Relaxed surfaces of Er3Zn4Si4 (Fmm2)

Miller indices refer to the conventional cell with roughly a = 4.1 Å, b = 27.7 Å, c = 7.1 Å. A slab's termination, or an adsorbate's site, needn't be the most stable one. Unless it was free, the lattice is the bulk crystal's, which may come from another functional.

A (010) slab (3 Er, 4 Si and 4 Zn atoms), relaxed in r2SCAN:
11
Lattice="4.1073 0 0 -2.0606 3.553 0 0 0 27.4238" pbc="T T F"
Zn 2.052 1.184 7.832
Si -0.004 2.369 8.108
Er 0 0 9.701
Si 2.05 1.185 11.72
Zn -0.004 2.369 11.826
Er 0 0 13.712
Zn -0.004 2.369 15.598
Si 2.05 1.185 15.704
Er 0 0 17.723
Si -0.004 2.369 19.316
Zn 2.052 1.184 19.592

A (113) slab (15 Er, 20 Si and 20 Zn atoms), relaxed in r2SCAN with the first 17 atoms held:
55
Lattice="7.1061 0 0 1.7745 14.0667 0 0 0 24.3591" pbc="T T F"
Er 7.126 3.346 10.42
Si 4.752 4.93 10.528
Zn 2.388 5.456 10.575
Zn 7.72 7.261 11.736
Si 2.978 7.788 11.767
Er 5.351 9.37 11.89
Si 7.712 11.345 12.021
Zn 2.977 11.424 12.031
Er 5.348 13.317 12.175
Zn 1.202 1.144 12.308
Si 5.937 1.223 12.31
Er 3.577 3.197 12.468
Si 1.203 4.78 12.576
Zn 5.945 5.306 12.623
Zn 4.171 7.111 13.785
Si 6.535 7.638 13.815
Er 1.802 9.22 13.938
Si 3.055 8.63 7.431
Zn 2.836 11.147 7.828
Er 5.483 9.803 7.917
Si 7.639 11.793 7.91
Zn 1.277 7.155 8.012
Zn 1.147 1.984 8.079
Si 5.886 1.47 8.163
Si 1.277 4.705 8.226
Er 5.456 13.668 8.248
Er 3.722 3.416 8.474
Zn 6.326 5.712 8.881
Zn 4.093 7.58 9.524
Si 6.54 7.976 9.672
Er 1.749 9.545 9.95
Si 4.161 11.562 9.928
Zn 6.552 11.603 10.021
Er 1.811 13.498 10.017
Si 2.382 1.403 10.209
Zn 4.795 1.378 10.296
Si 4.089 11.163 14.147
Zn 6.528 11.243 14.093
Er 1.685 13.181 14.072
Zn 4.739 1.022 14.332
Si 2.32 1.085 14.454
Er 7.151 2.983 14.6
Zn 2.435 5.179 14.595
Si 4.829 4.602 14.671
Zn 6.655 5.869 15.791
Er 5.193 9.136 15.846
Si 3.082 7.201 16.073
Er 5.517 13.004 16.152
Zn 7.927 8.03 16.32
Si 7.579 10.704 16.26
Zn 2.77 11.625 16.318
Er 3.523 2.84 16.409
Zn 1.034 0.307 16.483
Si 5.82 1.024 16.474
Si 1.708 5.341 16.904

A (100) slab (15 Er, 20 Si and 20 Zn atoms), relaxed in r2SCAN:
55
Lattice="7.118 0 0 3.559 14.0291 0 0 0 23.4808" pbc="T T F"
Si 2.317 5.342 7.415
Si 5.876 8.687 7.415
Zn 2.517 2.639 7.504
Zn 6.075 11.39 7.505
Si 4.859 2.034 7.597
Si 8.417 11.995 7.597
Zn 4.335 6.631 7.718
Zn 7.894 7.398 7.718
Er 6.897 0 7.793
Er 7.008 3.972 7.823
Er 3.449 10.058 7.824
Er 3.581 0 9.495
Si 1.229 1.967 9.587
Si 5.964 5.8 9.619
Si 2.405 8.229 9.619
Si 4.787 12.062 9.588
Zn 5.936 1.885 9.737
Er 3.75 4.021 9.711
Zn 8.429 5.913 9.696
Zn 4.87 8.116 9.696
Er 7.309 10.008 9.711
Zn 9.495 12.144 9.738
Er 0.092 0 11.74
Si 4.753 1.994 11.74
Zn 2.389 2.055 11.74
Er 7.087 3.973 11.74
Si 2.408 5.426 11.74
Zn 4.788 6.172 11.74
Zn 8.346 7.857 11.74
Si 5.967 8.603 11.74
Er 3.528 10.056 11.74
Zn 5.948 11.976 11.74
Si 8.311 12.035 11.74
Zn 5.936 1.885 13.743
Zn 9.495 12.144 13.743
Er 3.75 4.021 13.77
Zn 8.429 5.913 13.785
Zn 4.87 8.116 13.784
Er 7.309 10.008 13.769
Si 1.229 1.967 13.893
Si 5.964 5.8 13.862
Si 2.405 8.229 13.862
Si 4.787 12.062 13.893
Er 3.581 0 13.986
Er 6.897 0 15.688
Er 7.008 3.972 15.657
Er 3.449 10.058 15.657
Zn 4.335 6.631 15.763
Zn 7.894 7.398 15.762
Si 4.859 2.034 15.884
Si 8.417 11.995 15.884
Zn 2.517 2.639 15.976
Zn 6.075 11.39 15.976
Si 2.317 5.342 16.066
Si 5.876 8.687 16.065

A (151) slab (12 Er, 16 Si and 16 Zn atoms), relaxed in r2SCAN with the first 18 atoms held:
44
Lattice="4.1073 0 0 1.0096 16.6047 0 0 0 27.0317" pbc="T T F"
Zn 3.075 10.567 11.613
Er 1.025 12.803 11.63
Si 3.067 15.11 11.683
Er 3.09 7.558 12.518
Si 4.115 2.151 12.593
Si 1.02 9.868 12.569
Si 1.031 5.585 12.665
Zn 3.095 4.504 13.388
Zn 3.075 13.775 13.644
Er 1.029 16.145 13.749
Zn 2.072 1.96 13.88
Zn 1.029 8.667 14.615
Er 3.086 10.902 14.632
Si 1.02 13.21 14.685
Er 1.043 5.657 15.52
Si 2.068 0.25 15.595
Si 3.081 7.967 15.571
Si 3.091 3.685 15.667
Zn 2.069 1.175 7.698
Er 4.114 3.146 7.815
Zn 2.841 5.806 8.146
Si 4.118 0.321 8.624
Zn 1.026 12.652 8.693
Er 3.077 14.711 8.759
Si 1.996 4.011 9.546
Si 3.083 11.736 9.494
Si 3.097 7.644 9.583
Er 1.041 9.538 9.602
Zn 1.051 6.451 10.329
Zn 1.017 15.774 10.726
Er 2.072 1.414 10.767
Zn 4.076 3.88 10.882
Zn 1.031 2.531 16.401
Zn 1.035 11.889 16.704
Zn 0.036 0.042 16.797
Er 3.131 14.249 16.814
Zn 3.037 6.691 17.62
Er 1.017 9.063 17.563
Si 3.084 11.147 17.628
Er 2.98 3.838 18.486
Si 0.959 5.933 18.524
Si 0.698 1.616 18.792
Si 1.584 15.647 18.974
Zn 2.701 0.35 19.17

A (171) slab (12 Er, 16 Si and 16 Zn atoms), relaxed in r2SCAN with the first 22 atoms held:
44
Lattice="4.1073 0 0 -1.051 18.7473 0 0 0 24.4963" pbc="T T F"
Si 0.008 1.007 10.299
Zn 1.015 14.67 10.538
Zn 3.075 9.472 10.679
Si 1.031 4.386 10.92
Er 3.076 16.993 11.022
Er 3.09 6.357 11.09
Er 1.025 11.676 11.054
Zn 2.072 0.613 11.539
Zn 3.095 3.203 11.46
Si 1.02 8.629 11.511
Si 3.067 13.945 11.475
Si 1.017 17.398 12.958
Zn 3.075 12.313 13.197
Zn 1.029 7.115 13.338
Si 3.091 2.029 13.579
Er 1.043 4 13.749
Er 3.086 9.319 13.713
Er 1.029 14.636 13.681
Zn 1.048 0.846 14.119
Si 1.02 11.589 14.134
Si 3.081 6.272 14.169
Zn 3.081 17.004 14.197
Si 2.85 6.502 7.963
Zn 3.108 17.357 8.04
Zn 0.989 11.951 8.144
Er 2.128 0.655 8.444
Si 2.35 4.067 8.37
Er 0.939 8.654 8.527
Er 3.064 14.03 8.49
Si 3.035 10.84 8.689
Si 1.044 16.28 8.688
Zn 0.239 2.962 8.844
Zn 0.787 5.815 8.973
Si 3.048 15.116 15.817
Zn 1.022 9.924 15.881
Zn 3.047 4.704 15.981
Er 1.013 7.029 16.323
Er 3.074 12.195 16.27
Si -0.189 18.463 16.343
Er 2.993 1.748 16.41
Zn 1.819 17.203 16.449
Si 3.075 9.111 16.728
Zn 1.017 14.243 16.727
Si 0.975 3.902 16.809

A (131) slab (12 Er, 16 Si and 16 Zn atoms), relaxed in r2SCAN with the first 16 atoms held:
44
Lattice="4.1073 0 0 -1.0372 15.0074 0 0 0 28.1962" pbc="T T F"
Er 3.104 13.658 11.939
Si 3.094 7.272 12.038
Zn 1.043 11.315 12.31
Er 1.057 4.998 12.45
Si 3.105 3.095 12.989
Si 3.094 10.969 13.443
Si 1.045 14.723 13.606
Zn 1.062 2.18 13.913
Er 1.053 8.698 13.853
Zn 3.103 6.504 14.283
Zn -0.998 14.794 14.905
Er 1.057 12.396 15.26
Si 1.048 6.01 15.36
Zn 3.103 10.053 15.631
Er 3.118 3.736 15.771
Si 1.059 1.833 16.311
Zn 3.131 9.588 7.964
Si 1.075 8.469 8.617
Er 0.782 14.302 8.555
Zn 2.934 12.134 8.687
Zn 1.66 2.182 9.183
Er 3.156 6.398 9.173
Si 1.13 4.472 9.515
Si 3.813 0.882 9.68
Si 0.937 12.145 10.161
Zn 3.224 3.602 10.584
Er 3.079 9.945 10.71
Zn 1.044 7.846 10.948
Zn 2.24 1.091 11.605
Si 1.06 9.811 16.807
Si 3.145 13.497 16.906
Er 3.111 7.438 17.174
Zn 3.11 0.863 17.271
Zn 1.031 5.074 17.563
Zn 1.114 13.535 18.143
Er 3.185 11.217 18.65
Si 3.072 4.645 18.855
Er 0.944 2.432 19.04
Zn 1.071 8.906 18.977
Si 2.815 0.454 19.828
Si 3.115 8.372 20.058
Er 1.053 6.371 20.18
Zn -0.333 14.268 20.372
Si 1.638 12.944 20.474

A (175) slab (27 Er, 36 Si and 36 Zn atoms), relaxed in r2SCAN with the first 37 atoms held:
99
Lattice="10.8512 0 0 2.7063 14.7977 0 0 0 26.6377" pbc="T T F"
Si 6.216 1.549 11.167
Zn 12.026 8.436 11.348
Zn 5.048 12.463 11.28
Si 8.153 4.551 11.465
Zn 10.871 1.762 12.193
Zn 1.957 3.763 12.156
Si 5.825 8.077 12.168
Si 9.698 12.255 12.151
Si 2.343 1.122 12.442
Er 10.482 5.911 12.403
Er 3.502 10.092 12.382
Er 7.378 14.269 12.37
Zn 8.152 8.009 12.623
Zn 12.026 12.036 12.555
Si 4.279 4.123 12.74
Zn 8.934 3.335 13.431
Si 1.951 7.649 13.443
Si 5.825 11.827 13.426
Zn 6.998 1.334 13.469
Er 3.504 13.842 13.645
Si 9.32 0.694 13.717
Er 6.608 5.483 13.678
Er 10.48 9.664 13.657
Zn 8.152 11.608 13.83
Zn 4.279 7.581 13.898
Si 11.257 3.696 14.015
Zn 3.124 0.906 14.744
Zn 5.061 2.907 14.706
Si 8.929 7.222 14.718
Si 12.802 11.399 14.701
Er 6.607 9.236 14.932
Er 10.482 13.414 14.92
Si 5.447 0.266 14.992
Er 2.735 5.055 14.953
Zn 4.279 11.18 15.105
Zn 11.256 7.153 15.173
Si 7.384 3.268 15.29
Si 3.279 2.016 8.287
Er 1.901 6.907 8.319
Si 10.463 13.402 8.331
Si 6.512 10.409 8.468
Si 9.857 7.343 8.585
Zn 8.579 9.333 8.633
Er 5.5 0.391 8.686
Si 4.939 6.145 8.719
Er 3.992 11.442 8.682
Zn 12.756 13.822 8.794
Zn 1.127 2.935 8.922
Zn 3.448 4.288 8.931
Si 6.515 12.781 9.423
Si 10.125 1.532 9.538
Zn 9.777 5.048 9.599
Si 2.712 9.145 9.681
Er 1.707 0.167 9.841
Zn 5.074 8.7 9.804
Er 11.319 10.989 9.904
Zn 8.901 12.609 9.9
Zn 8.092 2.607 10.049
Er 7.356 6.782 9.959
Si 1.242 5.025 10.216
Zn 5.735 4.335 10.713
Zn 3.887 2.165 10.759
Si 9.684 8.554 10.809
Si 2.709 12.687 10.886
Er 11.17 14.62 11.166
Er 3.515 6.394 11.28
Er 7.372 10.444 11.264
Er 6.669 12.943 15.944
Zn 10.144 0.365 16.011
Si 5.023 6.86 16.039
Si 8.882 10.952 15.997
Er 9.676 4.69 16.09
Er 2.715 8.859 16.083
Zn 1.049 2.492 16.221
Zn 11.228 10.67 16.321
Zn 7.395 6.711 16.376
Si 4.287 14.573 16.391
Si 3.532 2.825 16.688
Zn 8.475 2.043 17.235
Si 1.23 6.47 17.302
Zn 8.917 14.613 17.291
Er 5.837 4.441 17.411
Si 4.937 10.648 17.395
Er 2.514 12.44 17.408
Er 9.704 8.419 17.474
Zn 3.736 0.598 17.706
Si 11.264 14.417 17.709
Zn 7.364 10.729 17.998
Zn 3.574 6.559 18.074
Si 10.437 2.945 18.336
Zn 5.2 12.96 18.421
Er 2.03 4.104 18.597
Si 8.021 6.172 18.593
Er 5.981 8.109 18.552
Si 11.887 10.167 18.569
Er 9.9 12.111 18.587
Zn 10.28 5.465 18.702
Zn 3.164 9.105 18.826
Si 7.452 13.413 18.941

A (142) slab (27 Er, 36 Si and 36 Zn atoms), relaxed in r2SCAN with the first 35 atoms held:
99
Lattice="10.8591 0 0 0.7637 15.0238 0 0 0 26.3526" pbc="T T F"
Si 3.089 1.356 11.183
Zn 7.723 12.081 11.405
Si 10.832 9.665 11.843
Zn 3.856 5.778 11.891
Zn 7.737 1.753 11.995
Er 8.501 8.025 11.999
Si 1.522 12.891 12.046
Zn 2.293 10.32 12.079
Er 1.526 3.847 12.156
Si 6.185 6.012 12.278
Er 6.168 14.697 12.321
Si 10.066 1.837 12.438
Zn 3.841 12.562 12.66
Zn 10.834 6.259 13.146
Si 6.951 10.146 13.098
Zn 3.856 2.233 13.249
Er 4.619 8.505 13.254
Zn 9.271 10.801 13.334
Si 8.5 13.372 13.301
Er 8.504 4.328 13.411
Si 2.304 6.493 13.533
Er 1.523 0.154 13.576
Si 6.185 2.318 13.693
Zn 10.819 13.042 13.915
Zn 6.953 6.74 14.401
Si 3.07 10.626 14.353
Zn 10.834 2.714 14.504
Er 0.738 8.986 14.509
Zn 5.39 11.282 14.589
Si 4.618 13.853 14.556
Er 4.623 4.809 14.666
Er 8.501 0.634 14.831
Si 9.282 6.973 14.787
Si 2.304 2.799 14.948
Zn 6.938 13.523 15.17
Si 0.662 7.236 7.994
Zn 2.211 8.889 8.029
Zn 4.754 3.641 8.334
Er 9.016 6.326 8.356
Si 6.96 4.493 8.525
Zn 7.534 10.762 8.451
Zn 9.474 14.758 8.521
Si 0.078 0.53 8.632
Er 2.105 2.423 8.621
Si 2.696 10.989 8.739
Zn 5.055 11.213 8.681
Er 6.829 13.525 8.797
Zn 4.566 1.02 9.16
Zn 0.728 5.034 9.213
Si 9.306 12.264 9.187
Si 7.711 8.553 9.253
Er 5.396 6.91 9.52
Zn 10.133 8.915 9.505
Er 9.258 2.807 9.658
Si 3.088 4.987 9.775
Er 3.054 13.747 9.813
Si 6.939 0.904 9.913
Zn 0.629 11.566 10.058
Si 3.82 9.351 10.315
Zn 7.707 5.145 10.703
Zn 0.738 1.095 10.846
Er 1.598 7.545 10.796
Zn 6.202 9.795 10.789
Si 5.408 12.366 10.85
Er 5.4 3.352 11.038
Si 10.046 5.45 11.057
Er 10.052 14.207 11.197
Zn 3.065 7.328 15.588
Si 10.076 11.173 15.571
Zn 6.944 3.313 15.698
Er 7.828 9.438 15.686
Er 0.856 5.256 15.79
Zn 1.54 11.836 15.846
Si 11.577 14.307 15.845
Si 5.389 7.479 16.069
Er 4.665 1.097 16.209
Si 9.278 3.274 16.233
Zn 3.075 14.203 16.301
Er 3.734 9.898 16.941
Zn 8.393 12.256 17.004
Zn 3.11 3.603 17.057
Er 7.587 5.888 17.133
Zn 10.12 7.368 17.144
Si 6.177 11.217 17.219
Si 7.653 14.601 17.289
Er 0.741 1.611 17.421
Si 1.604 8.034 17.35
Si 5.479 3.749 17.566
Zn 10.078 14.54 17.83
Zn 5.264 13.372 17.938
Si 1.405 13.18 18.029
Zn 6.193 8.744 18.081
Er 10.813 10.258 18.068
Zn 10.108 4.527 18.155
Er 3.81 6.178 18.204
Er 7.746 2.088 18.285
Si 8.545 8.532 18.489
Si 1.538 4.483 18.617
Si 3.34 14.676 18.634

A (132) slab (24 Er, 32 Si and 32 Zn atoms), relaxed in r2SCAN with the first 36 atoms held:
88
Lattice="10.8591 0 0 4.6449 14.597 0 0 0 25.3301" pbc="T T F"
Si 8.518 14.055 10.672
Er 2.307 5.66 10.767
Si 4.639 7.308 10.753
Si 10.851 3.631 10.871
Zn 6.959 7.941 11.044
Si 6.188 10.505 11.232
Zn 13.167 14.38 11.515
Er 10.834 12.28 11.661
Zn 4.641 3.803 11.758
Zn 8.507 10.124 11.815
Er 2.311 1.856 11.856
Si 11.617 7.679 12.044
Si 4.637 14.426 11.964
Er 9.285 6.032 12.059
Si 6.97 4.002 12.163
Zn 3.078 8.312 12.336
Si 13.165 10.876 12.524
Zn 4.641 0.154 12.806
Zn 11.619 4.174 13.05
Er 6.952 12.651 12.953
Er 9.289 2.227 13.148
Zn 4.626 10.495 13.107
Si 6.97 0.201 13.256
Si 7.736 8.05 13.336
Er 5.404 6.403 13.35
Si 3.089 4.373 13.455
Zn 10.056 8.683 13.628
Si 9.284 11.248 13.815
Zn 0.76 0.526 14.098
Er 13.93 13.022 14.244
Zn 7.737 4.545 14.341
Er 5.407 2.599 14.439
Zn 11.604 10.866 14.398
Si 3.089 0.572 14.547
Er 12.382 6.774 14.642
Si 3.855 8.421 14.627
Zn 14.168 12.677 7.865
Zn 5.613 2.084 8.037
Si 12.378 6.107 8.023
Er 11.514 11.339 8.04
Si 5.507 13.558 8.022
Er 2.922 0.831 8.218
Si 7.821 2.951 8.253
Er 9.952 4.845 8.306
Si 14.003 10.151 8.315
Zn 7.797 8.956 8.569
Zn 10.031 13.924 8.607
Zn 3.218 7.697 8.67
Zn 1.55 3.464 8.898
Zn 5.363 9.51 9.126
Er 7.688 11.772 9.111
Er 10.016 1.117 9.233
Si 12.371 13.662 9.349
Si 8.518 6.861 9.441
Si 3.894 3.247 9.543
Er 6.2 5.177 9.511
Zn 10.912 7.463 9.644
Si 9.933 10.019 9.808
Zn 6.14 13.952 10.287
Zn 12.408 9.732 10.387
Zn 8.512 3.368 10.499
Er 3.869 11.931 10.529
Er 6.222 1.484 10.692
Si 10.056 4.739 14.809
Zn 6.185 9.093 14.909
Si 5.394 11.609 15.137
Zn 7.772 0.792 15.444
Zn 7.755 11.342 15.569
Er 1.416 3.049 15.732
Zn 3.858 4.802 15.733
Er 10.045 13.382 15.706
Er 8.36 7.067 15.849
Si 10.151 0.987 15.927
Si 6.235 5.216 16.1
Zn 12.911 9.314 16.11
Si 10.738 8.371 16.338
Si 12.329 11.761 16.571
Zn 3.857 1.394 16.728
Er 6.277 13.797 16.683
Er 8.439 3.254 16.833
Zn 3.78 10.939 16.826
Zn 10.806 5.803 16.943
Si 6.183 1.516 17.072
Er 4.61 7.393 17.061
Si 6.194 10.157 17.202
Zn 10.072 10.584 17.248
Si 2.326 5.619 17.33
Si 8.015 11.757 17.914

A (031) slab (24 Er, 32 Si and 32 Zn atoms), relaxed in r2SCAN with the first 38 atoms held:
88
Lattice="8.2008 0 0 0 17.63 0 0 0 26.6084" pbc="T T F"
Si 2.05 12.072 11.246
Si 6.151 12.072 11.246
Si 2.05 7.801 11.523
Si 6.151 7.801 11.523
Er 0 9.788 11.513
Er 4.1 9.788 11.513
Si 0 17.375 11.682
Si 4.1 17.375 11.682
Er 2.05 15.089 11.945
Er 6.151 15.089 11.945
Zn 2.05 5.168 12.048
Zn 6.151 5.168 12.048
Zn 0 12.856 12.145
Zn 4.1 12.856 12.145
Er 0 2.766 12.385
Er 4.1 2.766 12.385
Zn 2.05 0.403 12.678
Zn 6.151 0.403 12.678
Si 0 5.461 13.304
Si 4.1 5.461 13.304
Zn 2.05 8.824 13.739
Zn 6.151 8.824 13.739
Si 0 14.227 14.078
Si 4.1 14.227 14.078
Er 2.05 11.943 14.345
Er 6.151 11.943 14.345
Si 0 9.956 14.356
Si 4.1 9.956 14.356
Si 2.05 1.9 14.515
Si 6.151 1.9 14.515
Er 0 17.244 14.777
Er 4.1 17.244 14.777
Zn 0 7.323 14.88
Zn 4.1 7.323 14.88
Zn 2.05 15.012 14.977
Zn 6.151 15.012 14.977
Er 2.05 4.922 15.217
Er 6.151 4.922 15.217
Si 0 0.612 7.826
Si 0 6.079 8.149
Si 4.1 5.998 8.241
Si 0 10.09 8.432
Si 4.1 10.094 8.405
Zn 1.951 4.907 8.64
Zn 6.25 4.907 8.64
Er 2.046 7.983 8.565
Er 6.154 7.983 8.565
Si 2.065 15.062 8.986
Si 6.135 15.062 8.986
Zn 0 2.779 9.124
Er 4.1 13.032 9.151
Er 0 13.065 9.178
Zn 2.051 10.816 9.264
Zn 6.149 10.816 9.264
Zn 0 16.168 9.432
Zn 4.1 3.891 9.521
Er 2.059 0.56 9.642
Er 6.142 0.56 9.642
Zn 4.1 15.922 9.778
Si 2.005 3.265 10.484
Si 6.196 3.265 10.484
Zn 0 6.795 10.59
Zn 4.1 6.785 10.64
Zn 4.1 2.744 15.393
Zn 0 2.755 15.376
Si 2.048 7.565 16.204
Si 6.153 7.565 16.204
Zn 4.1 11.236 16.304
Zn 0 10.977 16.628
Si 2.048 16.272 17.036
Si 6.152 16.272 17.036
Er 0 14.079 17.065
Er 4.1 14.064 17.095
Er 2.053 1.786 17.445
Er 6.148 1.786 17.445
Si 0 4.013 17.449
Zn 2.273 9.625 17.414
Zn 5.928 9.625 17.414
Si 4.1 3.996 17.466
Si 2.094 12.046 17.472
Si 6.107 12.046 17.472
Zn 0 17.311 17.696
Zn 4.1 17.307 17.696
Er 0 6.961 17.994
Er 4.1 7.023 18.018
Zn 2.06 5.016 18.265
Zn 6.141 5.016 18.265
Si 4.1 10.851 18.81

A (011) slab (9 Er, 12 Si and 12 Zn atoms), relaxed in r2SCAN with the first 14 atoms held:
33
Lattice="4.1004 0 0 0 14.4735 0 0 0 25.4625" pbc="T T F"
Er 2.05 6.463 10.923
Zn 2.05 10.632 11.09
Zn 0 0.493 11.202
Zn 0 8.805 11.553
Er 2.05 2.626 11.891
Si 0 11.433 12.101
Si 0 4.832 12.544
Si 2.05 8.583 12.824
Er 2.05 13.265 12.869
Si 0 0.998 13.517
Zn 2.05 5.048 13.718
Er 0 7.338 14.373
Zn 0 11.507 14.539
Zn 2.05 1.368 14.652
Zn 2.05 13.734 7.717
Zn 0 9.808 8.273
Si 2.05 10.995 8.395
Er 0 1.744 8.569
Zn 2.05 8.391 8.575
Si 2.05 3.64 9.099
Si 0 7.44 9.284
Er 0 12.534 9.538
Si 2.05 0.135 10.09
Zn 0 4.337 10.105
Zn 2.05 9.76 15.031
Er 0 3.443 15.501
Si 2.05 12.384 15.657
Si 2.05 5.657 16.033
Er 0 14.272 16.302
Si 0 9.513 16.392
Si 2.05 1.819 16.934
Zn 0 6.208 17.176
Er 2.05 8.113 17.611

A (133) slab (18 Er, 24 Si and 24 Zn atoms), relaxed in r2SCAN with the first 25 atoms held:
66
Lattice="7.1061 0 0 -1.7825 14.3634 0 0 0 27.0217" pbc="T T F"
Zn 2.977 13.576 11.345
Si 0.606 13.654 11.358
Zn 4.171 5.348 11.652
Er 0.027 1.221 11.796
Si -0.571 5.865 11.757
Si 4.76 2.773 12.129
Er 1.802 7.414 12.105
Zn 2.396 3.287 12.25
Zn -0.572 9.427 12.537
Si 4.163 9.35 12.516
Er 1.799 11.28 12.949
Zn -0.572 13.135 13.351
Si 4.163 13.214 13.364
Zn 0.622 4.908 13.658
Er 3.584 0.781 13.802
Si 2.986 5.425 13.763
Si 1.211 2.333 14.135
Er 5.359 6.974 14.111
Zn 5.953 2.846 14.256
Si 0.614 8.91 14.522
Zn 2.985 8.987 14.543
Er 5.356 10.84 14.955
Zn 2.985 12.695 15.357
Si 0.614 12.773 15.37
Zn 4.179 4.467 15.663
Si -0.498 7.315 7.594
Si 4.763 3.4 7.781
Er -0.091 1.919 8
Zn 4.825 5.796 8
Er 1.934 8.407 8.248
Zn -0.721 9.74 8.336
Si 4.092 10.375 8.519
Zn 2.738 4.216 8.657
Er 1.903 12.164 9.069
Zn -0.47 14.14 9.241
Si 4.173 14.071 9.33
Zn 0.557 5.989 9.521
Si 2.987 6.38 9.737
Er 3.659 1.549 9.761
Si 1.177 3.164 10.096
Zn 5.865 3.778 10.105
Er 5.304 7.877 10.214
Si 0.606 9.869 10.475
Zn 2.995 9.915 10.583
Er 5.363 11.717 10.898
Er 0.068 0.323 15.84
Si -0.543 5.009 15.861
Er 1.871 6.614 16.065
Si 4.826 1.85 16.211
Zn 2.447 2.39 16.206
Zn -0.568 8.445 16.537
Si 4.107 8.463 16.605
Er 1.723 10.413 16.753
Zn -0.586 12.255 17.362
Zn 6.653 2.913 17.519
Si 4.151 12.411 17.458
Si 3.061 4.254 17.915
Er 1.731 14.146 17.851
Er 5.158 6.203 18.016
Zn 0.807 5.06 18.206
Si 1.725 2.304 18.524
Si 0.474 7.649 18.637
Er 5.562 9.943 18.84
Zn 2.71 8.687 18.967
Zn 2.862 11.293 19.223
Si 0.579 11.815 19.356
